Relaxed point defects in Bi2TeO5 (Aem2)

Each is one defect in a periodic cell, named by the atoms that it adds and removes. Nearby atoms may have rearranged, and its site needn't be the most stable one. Unless it was free, the lattice is the bulk crystal's, which may come from another functional.

F in place of one O atom (Bi24FO59Te12, atomic moments summing to 0.7 μB), loosely relaxed in HSE06:
96
Lattice="-11.5418 0 0 0 8.2209 8.2457 0 8.2209 -8.2457" pbc="T T T"
O -8.576 8.732 -7.627
O -0.015 8.194 -6.857
Bi -1.274 6.765 -5.777
Te -4.259 9.578 -5.767
Te -7.289 6.907 -5.747
Bi -10.294 9.544 -5.736
O -2.787 8.924 -4.85
O -8.795 7.492 -4.839
O -0.197 10.822 -4.58
O -11.311 5.586 -4.53
O -6.588 5.777 -4.415
O -4.996 10.643 -4.414
O -11.517 8.237 -4.116
O -8.149 10.805 -4.127
O -3.427 5.627 -4.041
O -2.393 12.23 -3.659
O -9.138 4.011 -3.632
Bi -10.298 6.848 -2.993
Te -4.273 6.911 -2.994
Te -7.304 9.572 -3.014
Bi -1.265 9.624 -3.019
Bi -7.21 4.094 -2.899
Bi -4.313 12.307 -2.906
Bi -1.396 4.111 -2.822
Bi -10.17 12.337 -2.8
O -2.776 7.518 -2.083
O -8.811 8.988 -2.108
O -0.25 2.617 -1.806
O -0.213 5.586 -1.811
O -11.34 10.849 -1.792
O -11.38 13.775 -1.775
O -4.956 2.471 -1.714
O -5.017 5.836 -1.652
O -6.595 10.718 -1.715
O -6.618 14.093 -1.63
O -0.02 8.202 -1.369
O -8.079 2.547 -1.256
O -8.117 5.595 -1.296
O -3.386 10.771 -1.33
O -3.412 13.832 -1.322
O -2.397 4.258 -0.901
O -9.171 12.445 -0.877
Te -7.197 1.088 -0.492
Bi -1.285 6.767 -0.279
Te -7.29 6.903 -0.257
Bi -10.27 14.984 -0.275
Te -4.249 15.119 -0.264
Bi -1.218 1.357 -0.235
Bi -4.32 4.153 -0.151
Te -4.281 9.546 -0.248
Bi -10.335 9.579 -0.239
Bi -10.097 4.1 -0.065
Bi -1.405 12.322 -0.069
Bi -7.235 12.375 -0.149
O -8.808 7.493 0.636
O -2.734 15.703 0.638
O -2.83 8.885 0.692
O -11.241 2.581 0.926
O -11.326 5.554 0.947
O -0.263 10.825 0.952
O -0.209 13.774 0.964
O -6.521 5.875 1.105
O -4.981 10.694 1.053
O -4.997 14.044 1.074
F -6.386 2.683 1.172
O -3.379 2.637 1.447
O -3.409 5.644 1.422
O 0 8.197 1.383
O -8.148 10.836 1.43
O -8.139 13.855 1.435
O -9.089 4.253 1.833
O -2.411 12.46 1.855
Bi -10.28 6.78 2.47
Te -4.249 6.908 2.504
Te -7.283 9.564 2.482
Bi -1.252 9.562 2.511
Bi -4.33 12.354 2.601
Bi -1.379 4.103 2.676
Bi -7.205 4.232 2.684
Bi -10.145 12.323 2.693
O -2.734 7.485 3.404
O -8.763 8.942 3.411
O -0.218 5.58 3.721
O -11.33 10.839 3.688
O -4.96 5.79 3.83
O -6.53 10.644 3.811
O -0.015 8.236 4.135
O -3.384 10.797 4.134
O -8.154 5.638 4.204
Bi -10.296 9.63 5.232
Te -4.249 9.556 5.225
Bi -1.251 6.852 5.255
Te -7.362 6.952 5.278
O -8.986 7.4 6.049
O -2.762 8.947 6.15
O -0.014 8.192 6.89

F in place of one O atom (Bi24FO59Te12, charge -1), loosely relaxed in HSE06:
96
Lattice="-11.5418 0 0 0 8.2209 8.2457 0 8.2209 -8.2457" pbc="T T T"
O -2.869 7.605 -7.481
O -11.531 8.285 -6.903
F -6.809 9.777 -5.953
Te -7.26 6.896 -5.852
Bi -10.149 9.749 -5.891
Bi -1.205 6.973 -5.685
Te -4.197 9.508 -5.626
O -8.778 7.512 -4.969
O -2.442 9.255 -5.046
O -11.362 5.602 -4.548
O -6.449 5.957 -4.454
O -0.07 10.939 -4.44
O -4.752 10.653 -4.248
O -3.386 5.592 -4.117
O -11.492 8.194 -4.129
O -9.103 4.503 -3.751
O -8.116 11 -3.822
O -2.343 12.562 -3.558
Bi -10.162 6.746 -3.089
Te -4.205 6.889 -3.061
Te -7.221 9.586 -2.991
Bi -1.127 9.577 -2.995
Bi -7.225 4.159 -2.943
Bi -1.341 4.112 -2.797
Bi -10.144 12.384 -2.78
Bi -4.276 12.38 -2.836
O -2.653 7.444 -2.201
O -8.671 8.888 -2.069
O -8.233 2.494 -1.879
O -5.059 2.561 -1.76
O -0.083 5.52 -1.751
O -11.275 10.858 -1.786
O -0.22 2.616 -1.741
O -4.964 5.855 -1.711
O -11.433 13.766 -1.708
O -6.676 13.908 -1.734
O -6.435 10.556 -1.591
O -11.483 8.24 -1.373
O -3.355 10.88 -1.252
O -3.327 13.94 -1.274
O -8.185 5.605 -1.235
O -2.409 4.039 -0.895
O -9.14 12.11 -0.857
Te -7.384 1.667 -0.338
Bi -1.149 6.862 -0.253
Te -4.207 9.54 -0.276
Bi -10.19 9.666 -0.28
Bi -1.336 1.41 -0.217
Bi -4.346 4.151 -0.194
Te -7.277 6.868 -0.207
Bi -10.379 15.126 -0.245
Te -4.28 15.14 -0.215
Bi -10.19 4.066 -0.076
Bi -7.214 12.275 -0.129
Bi -1.358 12.333 -0.061
O -9.097 1.06 0.322
O -2.699 8.92 0.623
O -8.71 7.55 0.746
O -11.472 2.719 1.027
O -11.247 5.585 0.979
O -0.132 10.873 0.966
O -0.25 13.856 1.007
O -6.565 5.727 1.091
O -4.989 10.539 1.099
O -4.934 13.921 1.053
O -3.758 2.523 1.307
O -3.386 5.594 1.438
O -0.008 8.218 1.368
O -8.155 10.742 1.392
O -8.131 13.738 1.462
O -9.147 3.792 1.881
O -2.375 12.106 1.857
Te -4.279 6.849 2.484
Te -7.282 9.543 2.512
Bi -1.257 9.673 2.471
Bi -7.216 3.965 2.623
Bi -10.316 6.904 2.552
Bi -4.295 12.275 2.593
Bi -10.176 12.37 2.643
Bi -1.36 4.051 2.744
O -2.825 7.521 3.419
O -8.775 8.979 3.457
O -0.222 5.591 3.676
O -6.565 10.77 3.731
O -5.001 5.763 3.824
O -11.292 10.884 3.77
O -8.037 5.585 3.955
O -0.062 8.193 4.094
O -3.357 10.761 4.21
Bi -1.347 6.739 5.21
Te -7.386 6.821 5.209
Bi -10.337 9.516 5.289
Te -4.335 9.57 5.259
O -9.076 7.137 5.908
O -2.953 8.885 6.283
O -0.128 8.204 6.886

Zr in place of one Bi atom (Bi23O60Te12Zr, charge +1), loosely relaxed in r2SCAN+rVV10:
96
Lattice="-11.5418 0 0 0 8.2209 8.2457 0 8.2209 -8.2457" pbc="T T T"
O -11.509 8.167 -6.831
Bi -1.324 6.665 -5.807
Te -7.359 6.987 -5.771
Te -4.214 9.553 -5.839
Zr -10.349 9.406 -5.705
O -8.985 7.636 -5.057
O -2.708 8.932 -4.931
O -11.501 10.787 -4.554
O -11.404 5.517 -4.457
O -8.538 10.498 -4.5
O -5.012 10.599 -4.493
O -6.79 5.928 -4.338
O -11.394 8.287 -4.169
O -3.411 5.644 -4.034
O -9.183 3.902 -3.595
O -2.307 12.025 -3.641
Te -7.473 9.576 -3.208
Bi -10.29 6.844 -2.965
Te -4.29 6.943 -3.007
Bi -1.235 9.64 -3.032
Bi -7.236 4.067 -2.901
Bi -4.265 12.221 -2.95
Bi -1.316 4.081 -2.827
Bi -10.203 12.324 -2.846
O -8.863 8.914 -2.16
O -2.793 7.572 -2.087
O -6.913 10.988 -2.109
O -4.925 2.463 -1.694
O -0.116 2.669 -1.665
O -0.114 5.533 -1.735
O -5.056 5.87 -1.658
O -11.395 10.891 -1.713
O -11.391 13.757 -1.727
O -6.474 14.109 -1.621
O -0.012 8.162 -1.433
O -8.164 2.567 -1.304
O -8.156 5.524 -1.284
O -3.286 10.717 -1.32
O -3.387 13.755 -1.349
O -2.362 4.374 -0.883
O -9.194 12.7 -0.85
Bi -1.339 6.706 -0.271
Te -7.316 6.846 -0.262
Bi -10.197 14.895 -0.257
Te -4.21 15.096 -0.332
Bi -1.153 1.297 -0.18
Bi -10.357 9.501 -0.19
Te -4.249 9.527 -0.243
Bi -7.24 12.417 -0.214
Te -7.329 1.392 -0.113
Bi -10.193 4.074 -0.096
Bi -4.299 4.164 -0.148
Bi -1.337 12.295 -0.12
O -2.633 15.634 0.534
O -8.878 7.431 0.585
O -2.843 8.809 0.732
O -8.837 0.998 0.92
O -11.468 5.468 1.032
O -4.941 10.734 1.025
O -0.222 10.826 1.032
O -0.097 13.712 1.004
O -11.188 2.532 1.108
O -6.533 2.626 1.054
O -6.534 5.818 1.13
O -5.022 14.11 1.053
O -11.538 8.158 1.334
O -3.338 2.631 1.374
O -3.327 5.617 1.449
O -8.187 10.853 1.39
O -8.139 13.897 1.397
O -9.154 4.498 1.843
O -2.379 12.626 1.859
Te -7.281 9.585 2.438
Bi -10.226 6.692 2.468
Te -4.22 6.869 2.52
Bi -7.265 4.187 2.619
Bi -1.234 9.482 2.562
Bi -4.318 12.398 2.582
Bi -1.248 4.019 2.657
Bi -10.209 12.274 2.679
O -2.703 7.459 3.432
O -8.748 8.932 3.393
O -0.114 5.467 3.832
O -4.929 5.705 3.827
O -6.502 10.675 3.761
O -11.399 10.839 3.77
O -11.519 8.204 4.113
O -3.371 10.867 4.099
O -8.198 5.651 4.296
Te -4.18 9.591 5.214
Te -7.258 6.948 5.274
Bi -1.214 6.881 5.309
Bi -10.223 9.634 5.254
O -2.6 9.081 6.073
O -8.696 7.621 6.257
O -11.508 8.175 6.858

Zr in place of one Bi atom (Bi23O60Te12Zr, charge -1), loosely relaxed in r2SCAN+rVV10:
96
Lattice="-11.5418 0 0 0 8.2209 8.2457 0 8.2209 -8.2457" pbc="T T T"
O -0.019 8.28 -6.867
Te -7.306 6.897 -5.826
Bi -10.247 9.649 -5.8
Bi -1.314 6.985 -5.669
Te -4.326 9.726 -5.715
O -8.901 7.447 -5.029
O -2.609 9.068 -5.011
O -6.629 5.799 -4.473
O -0.087 10.968 -4.503
O -11.399 5.639 -4.417
O -0.005 8.321 -4.173
O -3.443 5.571 -4.11
O -7.698 11.214 -4.018
O -4.739 10.259 -3.922
O -2.397 12.095 -3.654
O -9.18 3.952 -3.628
Te -7.237 9.654 -3.09
Bi -1.388 9.772 -3.13
Te -4.265 6.868 -3.018
Bi -10.336 6.966 -2.959
Bi -7.239 4.022 -2.901
Bi -4.336 12.239 -2.878
Bi -1.368 4.177 -2.815
Bi -10.232 12.47 -2.774
O -8.947 9.284 -2.412
O -2.691 7.425 -2.185
O -0.149 2.704 -1.756
O -6.703 13.89 -1.804
O -5.124 2.267 -1.663
O -0.156 5.598 -1.706
O -4.981 5.774 -1.671
O -11.466 10.989 -1.739
O -6.498 10.464 -1.567
O -11.535 13.742 -1.627
O -8.193 2.585 -1.447
O -11.501 8.271 -1.405
O -3.387 13.903 -1.398
O -8.16 5.6 -1.339
O -3.437 10.904 -1.215
O -2.392 3.821 -0.881
O -9.192 12.104 -0.824
Te -7.38 1.142 -0.447
Bi -10.229 9.801 -0.35
Bi -1.364 1.546 -0.253
Te -7.24 6.833 -0.277
Te -4.256 9.502 -0.278
Te -4.234 15.128 -0.258
Bi -1.178 6.943 -0.195
Bi -7.227 12.296 -0.157
Bi -10.374 15.151 -0.185
Bi -4.335 3.987 -0.066
Bi -10.133 4.123 -0.108
Bi -1.369 12.386 -0.08
O -9.086 0.706 0.361
O -8.711 7.498 0.644
O -2.695 8.95 0.595
O -2.688 15.696 0.601
O -11.401 2.742 1.034
O -6.536 5.659 1.031
O -0.11 10.945 1.008
O -4.927 13.954 1.039
O -11.26 5.592 1.058
O -5.051 10.479 1.121
O -0.256 13.828 1.103
O -3.401 5.632 1.259
O -8.124 13.847 1.302
O -3.23 2.651 1.442
O -0.019 8.282 1.36
O -8.133 10.849 1.455
O -8.799 3.84 1.636
O -2.404 12.036 1.928
O -5.723 2.97 2.029
Te -4.37 6.742 2.422
Te -7.307 9.507 2.466
Bi -1.314 9.759 2.457
Bi -1.292 4.181 2.639
Zr -7.147 4.258 2.585
Bi -10.318 6.984 2.586
Bi -4.344 12.244 2.623
Bi -10.232 12.435 2.683
O -8.865 8.999 3.368
O -5.163 5.412 3.509
O -2.937 7.256 3.481
O -0.149 5.619 3.833
O -7.962 5.742 3.818
O -6.524 10.553 3.827
O -11.433 10.965 3.758
O -0.075 8.313 4.097
O -3.468 10.8 4.231
Te -4.329 9.463 5.225
Bi -10.307 9.709 5.241
Te -7.465 6.908 5.253
Bi -1.283 6.93 5.327
O -9.243 6.899 5.823
O -2.789 8.931 6.148
O -0.076 8.252 6.854

Zr in place of one Bi atom (Bi23O60Te12Zr, atomic moments summing to 0.7 μB), loosely relaxed in r2SCAN+rVV10:
96
Lattice="-11.5418 0 0 0 8.2209 8.2457 0 8.2209 -8.2457" pbc="T T T"
O -11.539 8.284 -6.866
Te -7.327 6.89 -5.811
Te -4.303 9.68 -5.751
Bi -1.303 6.991 -5.668
Bi -10.278 9.656 -5.739
O -8.886 7.456 -4.967
O -2.619 9.034 -5.001
O -6.631 5.77 -4.474
O -0.089 10.978 -4.484
O -11.388 5.641 -4.408
O -0.009 8.331 -4.171
O -3.41 5.623 -4.134
O -7.721 11.18 -4.062
O -4.799 10.313 -4.03
O -9.172 3.92 -3.626
O -2.387 12.08 -3.643
Te -7.27 9.649 -3.093
Bi -1.401 9.772 -3.096
Te -4.257 6.889 -3.026
Bi -7.223 4.065 -2.943
Bi -10.34 6.98 -2.946
Bi -4.331 12.228 -2.887
Bi -1.355 4.186 -2.827
Bi -10.246 12.451 -2.767
O -8.994 9.333 -2.435
O -2.708 7.47 -2.164
O -6.716 13.872 -1.819
O -0.135 2.717 -1.749
O -0.167 5.616 -1.696
O -4.957 5.758 -1.702
O -11.495 11.009 -1.721
O -5.107 2.269 -1.624
O -6.532 10.498 -1.59
O -11.505 13.771 -1.617
O -8.161 2.53 -1.424
O -8.171 5.597 -1.357
O -11.531 8.299 -1.412
O -3.381 13.885 -1.413
O -3.427 10.867 -1.243
O -2.369 3.81 -0.876
O -9.208 12.109 -0.814
Te -7.284 1.264 -0.344
Te -7.245 6.819 -0.282
Te -4.27 9.507 -0.265
Bi -10.242 9.803 -0.339
Te -4.221 15.108 -0.268
Bi -1.348 1.557 -0.249
Bi -1.201 6.965 -0.189
Bi -10.383 15.131 -0.175
Bi -4.311 4.016 -0.089
Bi -10.183 4.149 -0.125
Bi -7.239 12.286 -0.14
Bi -1.369 12.387 -0.079
O -8.847 0.662 0.514
O -8.709 7.498 0.642
O -2.722 8.946 0.621
O -2.675 15.669 0.595
O -11.397 2.741 1.041
O -6.537 5.631 1.01
O -0.115 10.951 1.016
O -4.927 13.94 1.026
O -11.28 5.599 1.065
O -5.056 10.526 1.11
O -0.222 13.831 1.087
O -3.365 5.652 1.262
O -8.161 13.844 1.331
O -0.026 8.291 1.36
O -3.256 2.696 1.495
O -8.161 10.839 1.457
O -8.814 3.824 1.593
O -5.873 2.802 1.818
O -2.388 12.046 1.93
Te -4.389 6.702 2.434
Zr -7.155 4.183 2.525
Te -7.294 9.523 2.467
Bi -1.322 9.772 2.46
Bi -1.309 4.189 2.647
Bi -10.33 6.99 2.58
Bi -4.332 12.27 2.623
Bi -10.233 12.43 2.686
O -5.18 5.3 3.443
O -8.821 8.97 3.396
O -3.006 7.223 3.558
O -0.159 5.627 3.841
O -7.972 5.711 3.793
O -6.512 10.592 3.812
O -11.448 10.971 3.768
O -0.075 8.315 4.098
O -3.456 10.841 4.267
Te -7.446 6.852 5.185
Te -4.312 9.484 5.235
Bi -10.306 9.71 5.229
Bi -1.287 6.943 5.334
O -9.177 6.97 5.835
O -2.775 8.938 6.153
O -0.048 8.275 6.863

Zr in place of one Bi atom (Bi23O60Te12Zr, charge +1), loosely relaxed in HSE06:
96
Lattice="-11.5418 0 0 0 8.2209 8.2457 0 8.2209 -8.2457" pbc="T T T"
O -2.764 7.534 -7.557
O -8.662 8.958 -7.49
O -11.526 8.216 -6.852
Te -7.285 6.879 -5.752
Te -4.307 9.613 -5.753
Bi -1.241 6.806 -5.748
Bi -10.298 9.583 -5.719
O -8.796 7.47 -4.857
O -2.945 8.943 -4.694
O -11.3 5.598 -4.533
O -5.117 10.806 -4.541
O -0.23 10.84 -4.529
O -6.563 5.772 -4.423
O -7.932 10.967 -4.261
O -0.034 8.211 -4.121
O -3.385 5.623 -4.043
O -2.431 12.335 -3.676
O -9.133 4.082 -3.633
Te -7.306 9.647 -3.096
Bi -10.294 6.862 -3.004
Te -4.241 6.889 -2.98
Bi -1.282 9.61 -2.987
Bi -7.2 4.103 -2.914
Bi -4.337 12.313 -2.906
Bi -1.356 4.111 -2.826
Bi -10.184 12.326 -2.779
O -8.931 9.24 -2.317
O -2.746 7.494 -2.065
O -0.176 2.631 -1.794
O -0.182 5.596 -1.792
O -11.392 10.902 -1.752
O -11.373 13.773 -1.76
O -6.563 10.69 -1.739
O -6.57 13.98 -1.749
O -4.961 2.446 -1.645
O -4.96 5.773 -1.647
O -0.007 8.248 -1.37
O -8.124 5.624 -1.299
O -3.394 10.781 -1.33
O -3.387 13.879 -1.321
O -8.114 2.612 -1.25
O -2.329 4.112 -0.891
O -9.167 12.341 -0.865
Bi -10.301 9.655 -0.276
Bi -10.298 15.01 -0.27
Bi -1.221 1.398 -0.244
Bi -4.253 4.11 -0.166
Te -7.229 6.809 -0.19
Bi -1.234 6.829 -0.245
Te -4.26 9.538 -0.24
Te -4.245 15.125 -0.235
Te -7.205 1.448 -0.129
Bi -10.152 4.118 -0.121
Bi -7.222 12.339 -0.148
Bi -1.414 12.333 -0.073
O -8.695 7.503 0.694
O -2.787 8.908 0.692
O -11.257 2.633 0.975
O -11.281 5.591 0.972
O -0.22 10.849 0.955
O -0.217 13.812 0.956
O -6.558 5.635 1.132
O -4.989 10.666 1.064
O -4.973 14.005 1.078
O -6.546 2.641 1.188
O -3.328 2.578 1.449
O -3.343 5.652 1.411
O -11.533 8.231 1.383
O -8.136 10.832 1.415
O -8.131 13.837 1.415
O -8.933 4.158 1.715
O -2.372 12.314 1.889
Zr -7.247 4.156 2.546
Te -4.378 6.765 2.482
Bi -10.303 6.858 2.513
Te -7.278 9.566 2.48
Bi -1.241 9.646 2.491
Bi -4.303 12.326 2.615
Bi -1.384 4.11 2.675
Bi -10.122 12.333 2.694
O -8.774 8.958 3.388
O -5.223 5.457 3.561
O -3.063 7.376 3.629
O -0.223 5.599 3.718
O -11.309 10.843 3.7
O -6.548 10.663 3.811
O -8.004 5.535 3.993
O -0.038 8.23 4.121
O -3.384 10.807 4.205
Te -7.316 6.825 5.159
Bi -10.291 9.585 5.234
Bi -1.28 6.824 5.26
Te -4.243 9.545 5.273
O -8.909 7.275 5.97
O -2.744 8.948 6.188
O -11.54 8.203 6.882

Zr in place of one Bi atom (Bi23O60Te12Zr, atomic moments summing to 0.7 μB), loosely relaxed in HSE06:
96
Lattice="-11.5418 0 0 0 8.2209 8.2457 0 8.2209 -8.2457" pbc="T T T"
O -11.538 8.275 -6.855
Te -7.317 6.884 -5.787
Bi -10.287 9.649 -5.766
Bi -1.303 6.981 -5.691
Te -4.31 9.701 -5.731
O -2.663 9.011 -4.959
O -8.837 7.47 -4.915
O -0.139 10.935 -4.557
O -11.354 5.655 -4.458
O -6.625 5.749 -4.47
O -0.02 8.314 -4.155
O -3.412 5.647 -4.109
O -7.752 11.159 -4.092
O -4.804 10.357 -4.027
O -9.163 3.954 -3.651
O -2.391 12.097 -3.669
Te -7.266 9.676 -3.075
Bi -1.392 9.752 -3.135
Te -4.269 6.879 -2.994
Bi -10.359 6.961 -2.964
Bi -7.229 4.075 -2.947
Bi -4.31 12.225 -2.876
Bi -1.396 4.174 -2.809
Bi -10.223 12.444 -2.751
O -8.955 9.31 -2.388
O -2.766 7.498 -2.103
O -0.192 2.678 -1.817
O -11.445 10.979 -1.786
O -6.684 13.851 -1.824
O -0.225 5.634 -1.745
O -4.961 5.735 -1.69
O -11.48 13.782 -1.662
O -5.109 2.318 -1.628
O -6.527 10.55 -1.595
O -8.168 2.51 -1.416
O -11.53 8.285 -1.387
O -3.367 13.904 -1.372
O -8.161 5.622 -1.324
O -3.415 10.838 -1.243
O -2.39 3.832 -0.897
O -9.198 12.139 -0.843
Te -7.274 1.26 -0.357
Bi -10.26 9.789 -0.37
Bi -1.323 1.543 -0.278
Te -7.232 6.816 -0.247
Bi -1.196 6.95 -0.206
Te -4.28 9.52 -0.244
Bi -10.401 15.119 -0.198
Te -4.223 15.105 -0.242
Bi -4.307 4.025 -0.077
Bi -10.131 4.145 -0.108
Bi -7.249 12.3 -0.143
Bi -1.399 12.385 -0.075
O -8.77 0.623 0.559
O -8.655 7.525 0.691
O -2.786 8.91 0.675
O -2.728 15.718 0.65
O -0.17 10.913 0.947
O -11.327 2.701 0.975
O -11.228 5.615 1.02
O -6.536 5.628 1.036
O -0.268 13.848 1.038
O -4.921 13.928 1.036
O -5.05 10.569 1.104
O -3.394 5.667 1.286
O -8.151 13.863 1.348
O -0.032 8.277 1.377
O -3.261 2.688 1.514
O -8.165 10.836 1.454
O -8.784 3.848 1.565
O -5.879 2.806 1.83
O -2.402 12.072 1.889
Bi -1.303 9.762 2.432
Zr -7.142 4.175 2.533
Te -4.415 6.687 2.464
Te -7.289 9.552 2.475
Bi -10.335 6.975 2.56
Bi -4.323 12.281 2.618
Bi -1.336 4.183 2.662
Bi -10.205 12.432 2.695
O -8.768 8.956 3.429
O -5.186 5.277 3.457
O -3.069 7.21 3.604
O -11.391 10.936 3.697
O -0.204 5.648 3.79
O -7.955 5.695 3.801
O -6.524 10.644 3.802
O -0.074 8.308 4.109
O -3.446 10.828 4.266
Te -7.423 6.823 5.189
Bi -10.319 9.698 5.197
Bi -1.279 6.933 5.309
Te -4.318 9.515 5.258
O -9.122 7.015 5.876
O -2.824 8.928 6.196
O -0.059 8.265 6.878

Zr in place of one Bi atom (Bi23O60Te12Zr, charge -1), loosely relaxed in HSE06:
96
Lattice="-11.5418 0 0 0 8.2209 8.2457 0 8.2209 -8.2457" pbc="T T T"
O -0.01 8.269 -6.864
Te -7.296 6.893 -5.801
Bi -10.242 9.638 -5.844
Bi -1.307 6.976 -5.693
Te -4.327 9.749 -5.698
O -8.843 7.479 -4.964
O -2.646 9.039 -4.975
O -0.13 10.926 -4.579
O -11.365 5.648 -4.463
O -6.613 5.782 -4.476
O -0.018 8.297 -4.157
O -3.438 5.607 -4.084
O -7.734 11.179 -4.055
O -4.743 10.313 -3.928
O -9.172 3.98 -3.653
O -2.395 12.117 -3.69
Bi -1.378 9.751 -3.175
Te -7.236 9.677 -3.071
Bi -10.352 6.947 -2.978
Te -4.276 6.862 -2.979
Bi -7.247 4.023 -2.898
Bi -4.305 12.24 -2.872
Bi -1.405 4.167 -2.802
Bi -10.215 12.463 -2.756
O -8.914 9.271 -2.373
O -2.752 7.465 -2.113
O -0.204 2.665 -1.824
O -0.216 5.618 -1.754
O -11.416 10.958 -1.804
O -6.694 13.885 -1.794
O -5.124 2.331 -1.671
O -4.978 5.749 -1.656
O -11.523 13.745 -1.671
O -6.506 10.527 -1.575
O -8.198 2.569 -1.456
O -11.496 8.254 -1.38
O -3.372 13.921 -1.357
O -8.16 5.623 -1.299
O -3.424 10.88 -1.216
O -2.405 3.838 -0.896
O -9.184 12.131 -0.849
Te -7.361 1.139 -0.47
Bi -10.248 9.788 -0.382
Bi -1.334 1.529 -0.28
Te -4.271 9.525 -0.255
Te -7.224 6.825 -0.241
Bi -1.173 6.93 -0.21
Bi -10.378 15.136 -0.211
Te -4.237 15.124 -0.234
Bi -4.323 3.996 -0.051
Bi -10.086 4.126 -0.103
Bi -7.241 12.313 -0.143
Bi -1.397 12.385 -0.072
O -9.01 0.631 0.394
O -2.768 8.913 0.65
O -8.643 7.538 0.701
O -2.744 15.743 0.657
O -0.165 10.906 0.943
O -11.328 2.705 0.964
O -11.203 5.614 1.01
O -4.925 13.944 1.047
O -6.536 5.646 1.054
O -5.052 10.533 1.118
O -0.292 13.843 1.057
O -3.412 5.637 1.296
O -8.129 13.869 1.329
O -0.028 8.265 1.379
O -3.237 2.654 1.474
O -8.147 10.849 1.462
O -8.781 3.847 1.604
O -2.418 12.068 1.891
O -5.746 2.948 2.024
Bi -1.298 9.745 2.43
Te -4.386 6.726 2.453
Te -7.302 9.541 2.479
Zr -7.143 4.237 2.586
Bi -1.314 4.174 2.647
Bi -10.325 6.974 2.568
Bi -4.333 12.264 2.625
Bi -10.207 12.432 2.693
O -8.811 8.977 3.407
O -5.177 5.398 3.527
O -2.997 7.261 3.536
O -11.384 10.93 3.693
O -0.191 5.641 3.78
O -7.94 5.713 3.831
O -6.536 10.607 3.824
O -0.072 8.303 4.108
O -3.454 10.79 4.23
Te -7.454 6.875 5.245
Te -4.336 9.498 5.248
Bi -10.317 9.7 5.206
Bi -1.276 6.922 5.306
O -9.209 6.915 5.842
O -2.841 8.926 6.198
O -0.08 8.242 6.867

Cr in place of one Te atom (Bi24CrO60Te11, charge +2), loosely relaxed in r2SCAN+rVV10:
96
Lattice="-11.5418 0 0 0 8.2209 8.2457 0 8.2209 -8.2457" pbc="T T T"
O -3.397 7.927 -7.375
O -0.094 8.216 -6.882
Te -4.256 9.223 -5.989
Te -7.442 6.881 -5.755
Bi -1.322 6.741 -5.687
Bi -10.392 9.514 -5.687
O -9.146 7.209 -5.063
O -2.967 8.767 -4.758
O -6.648 5.719 -4.517
O -0.267 10.798 -4.476
O -11.527 5.477 -4.442
O -5.34 10.582 -4.236
O -0.105 8.114 -4.13
O -8.027 10.768 -4.057
O -3.292 5.599 -3.98
O -9.237 4.398 -3.58
O -2.335 12.543 -3.54
O -6.837 8.455 -3.412
Cr -6.698 10.065 -3.361
Bi -10.306 6.643 -3.043
Te -4.266 6.86 -2.975
Bi -7.259 4.168 -2.901
Bi -1.302 9.538 -2.918
Bi -1.379 4.04 -2.827
Bi -10.193 12.312 -2.811
Bi -4.243 12.498 -2.79
O -2.833 7.532 -1.983
O -6.506 10.587 -1.812
O -5.022 2.342 -1.68
O -0.077 2.674 -1.708
O -0.235 5.55 -1.727
O -4.988 5.686 -1.67
O -11.441 10.88 -1.743
O -11.318 13.775 -1.707
O -6.5 14.019 -1.648
O -8.269 2.6 -1.408
O -0.054 8.279 -1.379
O -8.125 5.613 -1.279
O -3.335 10.875 -1.283
O -3.42 14.019 -1.178
O -9.153 12.118 -0.874
O -2.371 3.829 -0.839
Te -7.397 1.382 -0.282
Bi -1.29 1.514 -0.286
Te -7.233 6.934 -0.302
Te -4.634 15.186 -0.341
Bi -4.333 4.028 -0.153
Bi -1.274 6.896 -0.193
Te -4.211 9.584 -0.233
Bi -10.356 9.675 -0.178
Bi -10.311 15.124 -0.164
Bi -10.233 4.13 -0.094
Bi -7.264 12.317 -0.059
Bi -1.354 12.356 -0.082
O -8.922 0.823 0.634
O -8.753 7.568 0.571
O -2.706 8.977 0.681
O -6.672 2.573 0.983
O -11.433 5.571 1.029
O -0.164 10.894 1.03
O -0.156 13.788 1.04
O -5.258 14.088 1.018
O -11.395 2.699 1.066
O -6.491 5.896 1.104
O -4.959 10.719 1.079
O -11.47 8.255 1.341
O -8.179 13.824 1.294
O -3.399 5.559 1.37
O -3.439 2.499 1.535
O -8.238 10.815 1.543
O -9.164 4.431 1.864
O -2.407 12.55 1.852
Bi -7.209 4.254 2.504
Bi -10.187 6.723 2.48
Te -4.164 6.878 2.455
Te -7.247 9.533 2.508
Bi -1.194 9.514 2.605
Bi -4.329 12.364 2.622
Bi -1.335 4.118 2.683
Bi -10.198 12.338 2.664
O -2.552 7.363 3.271
O -8.645 8.789 3.495
O -0.053 5.49 3.789
O -4.929 5.824 3.83
O -6.535 10.658 3.836
O -11.288 10.823 3.763
O -11.511 8.165 4.095
O -3.445 10.868 4.107
O -8.141 5.621 4.236
Bi -1.227 6.767 5.246
Te -4.246 9.552 5.185
Te -7.277 6.928 5.256
Bi -10.256 9.517 5.314
O -2.646 9.047 6.007
O -8.76 7.5 6.221
O -0.009 8.237 6.852
